Relaxed structures: P42/nmc ZrO2(001) on F-43m AlAs(100)

5 cells of ZrO2(001) on 4 of AlAs(100), with [2-10] along [01-1]; the film is strained by −0.3% and −0.3% in the plane and +0.3% along its normal. The learned potential PET-MAD placed the film on the substrate, for up to three pairs of terminations. DFT then relaxed up to 6 Å on each side of the interface, with the rest of the substrate held and the rest of the film rigid, and the same atoms of each slab alone.

The strained slab of P42/nmc ZrO2(001) alone (70 O and 35 Zr atoms), relaxed in r2SCAN+rVV10:
105
Lattice="0 8.0146 0 -8.0146 0 0 0 0 30.72" pbc="T T F"
O -6.754 1.517 6.539
O -3.548 3.12 6.539
O -0.342 4.723 6.539
O -5.151 6.326 6.539
O -1.945 7.929 6.539
Zr -2.747 1.517 7.483
Zr -7.556 3.12 7.483
Zr -4.35 4.723 7.483
Zr -1.144 6.326 7.483
Zr -5.953 7.929 7.483
O -4.349 0.715 8.426
O -1.143 2.317 8.426
O -5.952 3.92 8.426
O -2.746 5.523 8.426
O -7.555 7.126 8.426
O -6.753 1.516 9.151
O -3.548 3.119 9.151
O -0.342 4.721 9.151
O -5.151 6.324 9.151
O -1.945 7.927 9.151
Zr -0.342 0.715 10.131
Zr -5.151 2.318 10.131
Zr -1.945 3.921 10.131
Zr -6.754 5.524 10.131
Zr -3.548 7.127 10.131
O -4.35 0.715 11.139
O -1.144 2.318 11.139
O -5.953 3.921 11.139
O -2.747 5.523 11.139
O -7.556 7.126 11.139
O -6.755 1.516 11.734
O -3.549 3.119 11.734
O -0.343 4.721 11.734
O -5.152 6.324 11.734
O -1.946 7.927 11.734
Zr -2.748 1.515 12.752
Zr -7.557 3.118 12.752
Zr -4.351 4.721 12.752
Zr -1.145 6.324 12.752
Zr -5.954 7.927 12.752
O -4.351 0.713 13.795
O -1.145 2.316 13.795
O -5.953 3.919 13.795
O -2.748 5.522 13.795
O -7.556 7.125 13.795
O -6.756 1.515 14.316
O -3.55 3.118 14.316
O -0.344 4.721 14.316
O -5.153 6.324 14.316
O -1.947 7.927 14.316
Zr -0.344 0.713 15.361
Zr -5.153 2.316 15.361
Zr -1.947 3.918 15.361
Zr -6.756 5.521 15.361
Zr -3.55 7.124 15.361
O -4.35 0.714 16.405
O -1.144 2.317 16.405
O -5.953 3.92 16.405
O -2.747 5.522 16.405
O -7.556 7.125 16.405
O -6.757 1.513 16.925
O -3.551 3.116 16.925
O -0.346 4.719 16.925
O -5.154 6.322 16.925
O -1.948 7.925 16.925
Zr -2.748 1.515 17.968
Zr -7.557 3.118 17.968
Zr -4.351 4.721 17.968
Zr -1.145 6.324 17.968
Zr -5.954 7.927 17.968
O -4.349 0.711 18.98
O -1.143 2.314 18.98
O -5.952 3.917 18.98
O -2.746 5.52 18.98
O -7.555 7.123 18.98
O -6.753 1.514 19.582
O -3.547 3.117 19.582
O -0.341 4.72 19.582
O -5.15 6.322 19.582
O -1.944 7.926 19.582
Zr -0.345 0.715 20.591
Zr -5.154 2.318 20.591
Zr -1.948 3.921 20.591
Zr -6.756 5.524 20.591
Zr -3.551 7.126 20.591
O -4.331 0.725 21.567
O -1.125 2.328 21.567
O -5.934 3.931 21.567
O -2.728 5.534 21.567
O -7.537 7.136 21.567
O -6.73 1.527 22.294
O -3.524 3.13 22.294
O -0.318 4.733 22.294
O -5.127 6.336 22.294
O -1.921 7.939 22.294
Zr -2.726 1.527 23.236
Zr -7.535 3.13 23.236
Zr -4.329 4.733 23.236
Zr -1.123 6.335 23.236
Zr -5.932 7.938 23.236
O -4.33 0.729 24.188
O -1.124 2.332 24.188
O -5.933 3.935 24.188
O -2.727 5.538 24.188
O -7.536 7.141 24.188

The interface (28 Al, 28 As, 70 O and 35 Zr atoms), relaxed in r2SCAN+rVV10:
161
Lattice="0 8.0146 0 -8.0146 0 0 0 0 50.4" pbc="T T F"
As -2.003 0.286 6.705
As -2.002 3.728 6.703
As -6.011 4.293 6.705
As -6.01 7.735 6.703
Al -6.008 2.007 6.882
Al -2.001 6.014 6.882
Al -4.006 4.005 8.175
Al 0 4.005 8.175
Al -8.013 8.013 8.175
Al -4.008 8.012 8.175
As -8 2 9.625
As -4.022 2.002 9.624
As -3.993 6.007 9.625
As -0.015 6.009 9.624
Al -6.011 2.004 11.037
Al -2.004 2.004 11.037
Al -6.011 6.011 11.037
Al -2.004 6.011 11.037
As -6.011 0 12.454
As -2.004 0 12.454
As -6.011 4.007 12.454
As -2.004 4.007 12.454
Al -4.007 0 13.871
Al 0 0 13.871
Al -4.007 4.007 13.871
Al 0 4.007 13.871
As -4.007 2.004 15.288
As 0 2.004 15.288
As -4.007 6.011 15.288
As 0 6.011 15.288
Al -6.011 2.004 16.705
Al -2.004 2.004 16.705
Al -6.011 6.011 16.705
Al -2.004 6.011 16.705
As -6.011 0 18.121
As -2.004 0 18.121
As -6.011 4.007 18.121
As -2.004 4.007 18.121
Al -0.024 4.023 19.539
Al -4.005 4.054 19.541
Al -3.986 7.957 19.541
Al -0.001 7.995 19.562
As -7.993 2.022 20.924
As -3.849 1.995 20.851
As -0.102 5.986 21.039
As -4.019 6.006 21.062
Al -5.833 2.166 22.175
Al -1.972 1.795 22.43
Al -6.109 6.077 22.434
Al -2.043 5.797 22.613
As -6.663 0.387 23.674
As -5.477 4.084 23.799
As -2.378 7.869 23.908
As -1.8 3.64 24.036
Al -7.515 2.926 24.283
Al -4.581 0.184 24.756
O -5.137 6.879 25.931
O -4.13 1.425 26.008
O -0.469 0.137 26.091
O -7.402 2.932 26.076
O -2.218 5.5 26.107
Zr -2.17 0.8 26.771
Zr -0.931 4.155 26.85
Zr -6.985 7.291 26.909
Zr -5.573 2.513 26.987
Zr -3.857 5.804 27.062
O -7.725 5.572 27.67
O -1.688 2.501 27.793
O -4.742 4.147 27.8
O -6.316 0.864 27.961
O -3.089 7.457 28.019
O -0.655 0.042 28.602
O -4.122 1.831 28.626
O -7.078 3.234 28.6
O -2.279 4.919 28.586
O -5.472 6.512 28.582
Zr -6.346 4.896 29.539
Zr -4.735 0.152 29.571
Zr -7.902 1.666 29.568
Zr -3.121 3.291 29.572
Zr -1.569 6.571 29.625
O -7.95 5.704 30.524
O -6.345 0.899 30.637
O -1.514 2.483 30.556
O -4.725 4.125 30.558
O -3.159 7.322 30.64
O -0.748 0.07 31.178
O -3.921 1.719 31.172
O -7.133 3.322 31.18
O -2.329 4.908 31.179
O -5.557 6.499 31.178
Zr -2.332 0.904 32.196
Zr -5.538 2.507 32.196
Zr -0.729 4.11 32.196
Zr -3.935 5.713 32.196
Zr -7.141 7.316 32.196
O -6.338 0.903 33.24
O -1.529 2.506 33.24
O -4.735 4.109 33.24
O -7.941 5.712 33.24
O -3.132 7.315 33.24
O -0.729 0.103 33.761
O -3.934 1.706 33.761
O -7.14 3.309 33.761
O -2.332 4.912 33.761
O -5.537 6.514 33.761
Zr -4.735 0.103 34.805
Zr -7.941 1.706 34.805
Zr -3.132 3.309 34.805
Zr -6.338 4.912 34.805
Zr -1.529 6.515 34.805
O -6.339 0.903 35.849
O -1.53 2.506 35.849
O -4.736 4.109 35.849
O -7.942 5.712 35.849
O -3.133 7.315 35.849
O -0.727 0.104 36.37
O -3.933 1.707 36.37
O -7.139 3.31 36.37
O -2.33 4.913 36.37
O -5.536 6.516 36.37
Zr -2.332 0.904 37.412
Zr -5.538 2.507 37.412
Zr -0.729 4.11 37.412
Zr -3.935 5.713 37.412
Zr -7.141 7.316 37.412
O -6.336 0.902 38.424
O -1.528 2.505 38.424
O -4.733 4.108 38.424
O -7.939 5.711 38.424
O -3.131 7.314 38.424
O -0.727 0.1 39.027
O -3.933 1.703 39.027
O -7.139 3.306 39.027
O -2.33 4.909 39.027
O -5.536 6.512 39.027
Zr -4.737 0.104 40.036
Zr -7.943 1.707 40.036
Zr -3.134 3.31 40.036
Zr -6.34 4.912 40.036
Zr -1.531 6.515 40.036
O -6.35 0.884 41.011
O -1.541 2.487 41.011
O -4.747 4.09 41.011
O -7.953 5.693 41.011
O -3.144 7.296 41.011
O -0.741 0.077 41.738
O -3.946 1.68 41.738
O -7.152 3.283 41.738
O -2.344 4.886 41.738
O -5.549 6.489 41.738
Zr -2.343 0.882 42.68
Zr -5.549 2.485 42.68
Zr -0.74 4.088 42.68
Zr -3.946 5.69 42.68
Zr -7.152 7.293 42.68
O -6.354 0.883 43.633
O -1.545 2.486 43.633
O -4.751 4.089 43.633
O -7.957 5.692 43.633
O -3.148 7.295 43.633
